Relaxed surfaces of Pb2WO5 (C2/m)

Miller indices refer to the conventional cell with roughly a = 14.4 Å, b = 6.0 Å, c = 7.5 Å, beta = 111.8°. A slab's termination, or an adsorbate's site, needn't be the most stable one. Unless it was free, the lattice is the bulk crystal's, which may come from another functional.

A (110) slab (20 O, 8 Pb and 4 W atoms), relaxed in r2SCAN with the first 21 atoms held:
32
Lattice="7.3815 0 0 -2.8267 7.1762 0 0 0 25.284" pbc="T T F"
O -0.118 4.733 6.624
Pb -0.693 7.139 6.659
O 1.305 2.236 7.404
O -2.55 6.499 7.467
W 0.755 3.856 7.907
Pb 4.51 4.375 8.053
O 4.871 1.122 8.18
O 2.155 4.828 8.439
O -0.37 7.056 9.201
O -0.386 3.68 9.252
Pb 0.075 0.433 9.447
W 3.922 0.832 9.625
O 4.555 5.39 10.075
O 3.446 2.399 10.322
O 2.114 7.146 10.794
Pb 2.75 4.672 11.333
Pb -1.021 4.936 11.451
O -0.386 2.462 11.99
O 1.109 0.033 12.462
O 4.555 4.218 12.709
W 0.632 1.6 13.159
Pb 4.595 1.997 13.43
O 2.219 5.917 13.593
O 2.061 2.549 13.779
O -0.379 4.794 14.304
O -0.417 1.265 14.523
Pb 4.632 5.255 14.725
W 1.022 5.735 14.892
O 3.312 0.18 15.395
O 4.345 3.138 15.365
Pb 2.483 2.473 16.169
O 1.846 4.847 16.2

A (110) slab with CO added as an adsorbate (1 C, 21 O, 8 Pb and 4 W atoms), relaxed in r2SCAN with the first 21 atoms held:
34
Lattice="7.3815 0 0 -2.8267 7.1762 0 0 0 25.284" pbc="T T F"
O -0.118 4.733 6.624
Pb -0.693 7.139 6.659
O 1.305 2.236 7.404
O -2.55 6.499 7.467
W 0.755 3.856 7.907
Pb 4.51 4.375 8.053
O 4.871 1.122 8.18
O 2.155 4.828 8.439
O -0.37 7.056 9.201
O -0.386 3.68 9.252
Pb 0.075 0.433 9.447
W 3.922 0.832 9.625
O 4.555 5.39 10.075
O 3.446 2.399 10.322
O 2.114 7.146 10.794
Pb 2.75 4.672 11.333
Pb -1.021 4.936 11.451
O -0.386 2.462 11.99
O 1.109 0.033 12.462
O 4.555 4.218 12.709
W 0.632 1.6 13.159
Pb 4.585 1.997 13.42
O 2.211 5.912 13.587
O 2.066 2.546 13.767
O -0.379 4.788 14.329
O -0.414 1.267 14.527
Pb 4.629 5.245 14.732
W 1.027 5.734 14.897
O 3.323 0.182 15.4
O 4.347 3.126 15.366
Pb 2.479 2.462 16.184
O 1.867 4.864 16.204
O 6.081 0.907 17.711
C 5.034 1.314 17.78

A (110) slab with H2O added as an adsorbate (2 H, 21 O, 8 Pb and 4 W atoms), relaxed in r2SCAN with the first 21 atoms held:
35
Lattice="7.3815 0 0 -2.8267 7.1762 0 0 0 25.284" pbc="T T F"
O -0.118 4.733 6.624
Pb -0.693 7.139 6.659
O 1.305 2.236 7.404
O -2.55 6.499 7.467
W 0.755 3.856 7.907
Pb 4.51 4.375 8.053
O 4.871 1.122 8.18
O 2.155 4.828 8.439
O -0.37 7.056 9.201
O -0.386 3.68 9.252
Pb 0.075 0.433 9.447
W 3.922 0.832 9.625
O 4.555 5.39 10.075
O 3.446 2.399 10.322
O 2.114 7.146 10.794
Pb 2.75 4.672 11.333
Pb -1.021 4.936 11.451
O -0.386 2.462 11.99
O 1.109 0.033 12.462
O 4.555 4.218 12.709
W 0.632 1.6 13.159
Pb 4.562 1.995 13.388
O 2.214 5.909 13.591
O 2.081 2.538 13.724
O -0.374 4.783 14.356
O -0.396 1.277 14.547
Pb 4.629 5.248 14.723
W 1.037 5.732 14.91
O 3.334 0.184 15.414
O 4.361 3.116 15.352
Pb 2.503 2.414 16.242
O 1.892 4.883 16.216
H 5.038 2.271 16.845
H 4.864 0.916 17.565
O 4.68 1.857 17.661

A (110) slab with H2O added as an adsorbate (2 H, 21 O, 8 Pb and 4 W atoms), relaxed in r2SCAN with the first 21 atoms held:
35
Lattice="7.3815 0 0 -2.8267 7.1762 0 0 0 25.284" pbc="T T F"
O -0.118 4.733 6.624
Pb -0.693 7.139 6.659
O 1.305 2.236 7.404
O -2.55 6.499 7.467
W 0.755 3.856 7.907
Pb 4.51 4.375 8.053
O 4.871 1.122 8.18
O 2.155 4.828 8.439
O -0.37 7.056 9.201
O -0.386 3.68 9.252
Pb 0.075 0.433 9.447
W 3.922 0.832 9.625
O 4.555 5.39 10.075
O 3.446 2.399 10.322
O 2.114 7.146 10.794
Pb 2.75 4.672 11.333
Pb -1.021 4.936 11.451
O -0.386 2.462 11.99
O 1.109 0.033 12.462
O 4.555 4.218 12.709
W 0.632 1.6 13.159
Pb 4.589 2.014 13.39
O 2.252 5.897 13.645
O 2.07 2.539 13.775
O -0.387 4.814 14.152
O -0.409 1.278 14.533
Pb 4.66 5.279 14.753
W 0.985 5.705 14.869
O 3.276 0.151 15.373
O 4.373 3.109 15.377
Pb 2.505 2.408 16.171
O 1.68 4.75 16.208
H 5.754 3.566 16.614
H -0.299 4.218 17.091
O -1.257 4.328 17.099

A (110) slab (20 O, 8 Pb and 4 W atoms), relaxed in HSE06+D4 with the first 21 atoms held:
32
Lattice="7.3815 0 0 -2.8267 7.1762 0 0 0 25.284" pbc="T T F"
O -0.118 4.733 6.624
Pb -0.693 7.139 6.659
O 1.305 2.236 7.404
O -2.55 6.499 7.467
W 0.755 3.856 7.907
Pb 4.51 4.375 8.053
O 4.871 1.122 8.18
O 2.155 4.828 8.439
O -0.37 7.056 9.201
O -0.386 3.68 9.252
Pb 0.075 0.433 9.447
W 3.922 0.832 9.625
O 4.555 5.39 10.075
O 3.446 2.399 10.322
O 2.114 7.146 10.794
Pb 2.75 4.672 11.333
Pb -1.021 4.936 11.451
O -0.386 2.462 11.99
O 1.109 0.033 12.462
O 4.555 4.218 12.709
W 0.632 1.6 13.159
Pb 4.603 2.001 13.413
O 2.189 5.955 13.591
O 2.057 2.542 13.756
O -0.37 4.794 14.3
O -0.4 1.271 14.524
Pb 4.643 5.255 14.722
W 1.011 5.747 14.888
O 4.329 3.141 15.347
O 3.279 0.17 15.401
Pb 2.484 2.482 16.179
O 1.842 4.869 16.187

A (110) slab with H2O added as an adsorbate (2 H, 21 O, 8 Pb and 4 W atoms), relaxed in HSE06+D4 with the first 21 atoms held:
35
Lattice="7.3815 0 0 -2.8267 7.1762 0 0 0 25.284" pbc="T T F"
O -0.118 4.733 6.624
Pb -0.693 7.139 6.659
O 1.305 2.236 7.404
O -2.55 6.499 7.467
W 0.755 3.856 7.907
Pb 4.51 4.375 8.053
O 4.871 1.122 8.18
O 2.155 4.828 8.439
O -0.37 7.056 9.201
O -0.386 3.68 9.252
Pb 0.075 0.433 9.447
W 3.922 0.832 9.625
O 4.555 5.39 10.075
O 3.446 2.399 10.322
O 2.114 7.146 10.794
Pb 2.75 4.672 11.333
Pb -1.021 4.936 11.451
O -0.386 2.462 11.99
O 1.109 0.033 12.462
O 4.555 4.218 12.709
W 0.632 1.6 13.159
Pb 4.563 1.989 13.344
O 2.145 5.964 13.566
O 2.08 2.534 13.69
O -0.364 4.764 14.373
O -0.369 1.279 14.553
Pb 4.64 5.235 14.759
W 1.02 5.746 14.905
O 4.352 3.093 15.325
O 3.282 0.172 15.424
Pb 2.506 2.406 16.235
O 1.92 4.909 16.18
H 5.057 2.258 16.791
H 4.957 0.933 17.574
O 4.746 1.867 17.635

A (110) slab with H2O added as an adsorbate (2 H, 21 O, 8 Pb and 4 W atoms), relaxed in HSE06+D4 with the first 21 atoms held:
35
Lattice="7.3815 0 0 -2.8267 7.1762 0 0 0 25.284" pbc="T T F"
O -0.118 4.733 6.624
Pb -0.693 7.139 6.659
O 1.305 2.236 7.404
O -2.55 6.499 7.467
W 0.755 3.856 7.907
Pb 4.51 4.375 8.053
O 4.871 1.122 8.18
O 2.155 4.828 8.439
O -0.37 7.056 9.201
O -0.386 3.68 9.252
Pb 0.075 0.433 9.447
W 3.922 0.832 9.625
O 4.555 5.39 10.075
O 3.446 2.399 10.322
O 2.114 7.146 10.794
Pb 2.75 4.672 11.333
Pb -1.021 4.936 11.451
O -0.386 2.462 11.99
O 1.109 0.033 12.462
O 4.555 4.218 12.709
W 0.632 1.6 13.159
Pb 4.598 2.01 13.36
O 2.209 5.972 13.636
O 2.068 2.531 13.744
O -0.37 4.815 14.166
O -0.385 1.28 14.539
Pb 4.662 5.278 14.786
W 0.978 5.731 14.87
O 3.233 0.144 15.401
O 4.359 3.091 15.361
Pb 2.512 2.405 16.179
O 1.711 4.78 16.183
H 5.74 3.485 16.607
H -0.309 4.14 17.074
O -1.265 4.225 17.118
